Relaxed point defects in K3AsSe4 (R3c)

Each is one defect in a periodic cell, named by the atoms that it adds and removes. Nearby atoms may have rearranged, and its site needn't be the most stable one. Unless it was free, the lattice is the bulk crystal's, which may come from another functional.

One interstitial H atom (As6HK18Se24, charge +1), loosely relaxed in r2SCAN+rVV10:
49
Lattice="5.6957 -9.8653 0 -5.6957 -9.8653 0 0 0 -13.0324" pbc="T T T"
As 5.656 -9.861 -12.918
K 2.989 -5.403 -12.765
Se -3.686 -10.73 -12.181
Se -0.285 -17.533 -12.136
Se 3.905 -11.204 -12.128
Se 0.007 -6.576 -10.956
K -3.013 -7.776 -10.923
K 0.453 -3.349 -10.864
K 2.536 -8.63 -10.832
As -0.049 -13.192 -10.748
Se 0.227 -10.982 -10.052
Se 1.743 -14.49 -10.016
Se -2.044 -14.027 -9.869
K 3.138 -11.883 -8.753
K -0.462 -16.575 -8.706
K -2.724 -11.027 -8.74
Se 5.668 -9.884 -8.739
As -0.021 -6.565 -8.629
Se -1.79 -7.896 -7.865
Se -0.313 -4.371 -7.862
Se 2.006 -7.425 -7.826
K 2.52 -15.162 -6.595
K 0.452 -9.972 -6.64
Se -0.104 -13.219 -6.542
K 2.552 -4.503 -6.508
As 5.674 -9.88 -6.42
Se 3.649 -10.791 -5.667
Se 0.224 -17.539 -5.641
Se -3.907 -11.163 -5.646
K -2.5 -8.497 -4.487
Se 0.101 -6.536 -4.445
K -0.452 -3.352 -4.372
As 0.168 -13.026 -4.275
K 3.006 -7.921 -4.332
Se 2.083 -14.047 -3.483
Se -0.161 -10.875 -3.505
Se -1.671 -14.375 -3.334
K -3.182 -11.69 -2.229
Se 5.633 -9.842 -2.213
K 0.527 -16.579 -2.129
K 2.711 -11.108 -2.117
As 0.06 -6.555 -2.12
H -1.271 -14.029 -1.93
Se -1.988 -7.433 -1.387
Se 1.801 -7.897 -1.317
Se 0.333 -4.358 -1.345
Se -0.068 -13.215 -0.08
K 3.066 -14.363 -0.003
K -0.458 -9.934 -0.032

One interstitial H atom (As6HK18Se24, charge -1), relaxed in r2SCAN+rVV10:
49
Lattice="5.6957 -9.8653 0 -5.6957 -9.8653 0 0 0 -13.0324" pbc="T T T"
K -0.423 -9.849 -13.018
As 0.018 -0.056 -12.911
Se -0.197 -17.565 -12.178
Se 3.92 -11.223 -12.139
Se -3.674 -10.837 -12.116
Se 0.003 -6.796 -11.022
K 2.6 -8.554 -10.93
K 0.385 -3.547 -10.85
As 0.003 -13.131 -10.802
K -3.007 -7.87 -10.756
Se -2.01 -14.077 -10.055
Se 1.816 -14.393 -10.014
Se 0.16 -10.936 -10.024
Se 0.078 -19.574 -8.667
K 3.094 -11.609 -8.73
K -0.422 -16.425 -8.592
K -2.757 -11.201 -8.629
As 0.084 -6.688 -8.619
Se 2.185 -7.676 -7.901
Se -1.708 -8.11 -7.832
Se -0.308 -3.778 -7.673
H -0.451 -2.387 -7.158
Se -0.012 -13.251 -6.621
K 0.519 -10.029 -6.603
K -2.981 -5.321 -6.643
K 2.577 -4.586 -6.567
As -5.621 -9.745 -6.342
Se 0.354 -17.426 -5.556
Se 3.719 -10.603 -5.562
Se -3.873 -11.099 -5.539
K -2.392 -8.515 -4.519
K 3.007 -7.683 -4.517
Se 0.045 -6.446 -4.486
As 0.011 -13.198 -4.3
K -0.452 -3.259 -4.327
Se -0.213 -10.986 -3.552
Se -1.782 -14.467 -3.485
Se 2.038 -14.087 -3.53
K 0.446 -16.589 -2.236
K -3.076 -11.829 -2.174
K 2.683 -11.109 -2.186
As 0.038 -6.543 -2.162
Se 0.007 -0.065 -2.198
Se 1.825 -7.892 -1.457
Se -1.996 -7.468 -1.441
Se 0.273 -4.367 -1.32
Se 0.014 -13.119 -0.101
K -2.544 -15.183 -0.048
K 3.01 -14.448 -0.034

One interstitial H atom (As6HK18Se24, atomic moments summing to 0.6 μB), loosely relaxed in r2SCAN+rVV10:
49
Lattice="5.6957 -9.8653 0 -5.6957 -9.8653 0 0 0 -13.0324" pbc="T T T"
As -5.692 -9.868 -12.953
Se -0.217 -17.519 -12.211
Se 3.923 -11.175 -12.161
Se -3.664 -10.747 -12.172
K 0.456 -3.431 -10.97
K 2.596 -8.517 -10.95
Se -0.005 -6.648 -10.915
As 0.008 -13.105 -10.793
K -3.036 -7.809 -10.789
Se -2.014 -14.045 -10.06
Se 1.818 -14.382 -10.015
Se 0.186 -10.907 -10.011
K 3.129 -11.64 -8.789
Se 0.04 -19.571 -8.742
K -2.76 -11.158 -8.717
K -0.406 -16.397 -8.625
As 0.096 -6.764 -8.577
Se -1.751 -8.003 -7.771
Se 2.155 -7.659 -7.845
Se -0.273 -3.895 -7.825
H 0.437 -2.884 -7.017
K 2.674 -15.096 -6.58
Se -0.058 -13.271 -6.605
K 0.463 -10.081 -6.598
K 2.6 -4.625 -6.512
As -0.001 -19.649 -6.423
Se 3.668 -10.675 -5.655
Se 0.303 -17.481 -5.607
Se -3.943 -11.163 -5.648
K -2.472 -8.566 -4.43
K 3.003 -7.779 -4.394
Se 0.019 -6.481 -4.443
As -0.032 -13.197 -4.282
K -0.511 -3.267 -4.269
Se -1.808 -14.488 -3.466
Se 2.005 -14.06 -3.513
Se -0.261 -10.983 -3.545
K 0.454 -16.581 -2.252
K -3.121 -11.841 -2.194
K 2.63 -11.085 -2.165
Se 5.668 -9.91 -2.245
As 0.012 -6.531 -2.113
Se 1.782 -7.867 -1.356
Se -2.016 -7.436 -1.367
Se 0.262 -4.354 -1.288
K -2.49 -15.132 -0.094
Se 0.025 -13.077 -0.086
K 2.983 -14.389 -0.049
K -0.46 -9.87 -0.002
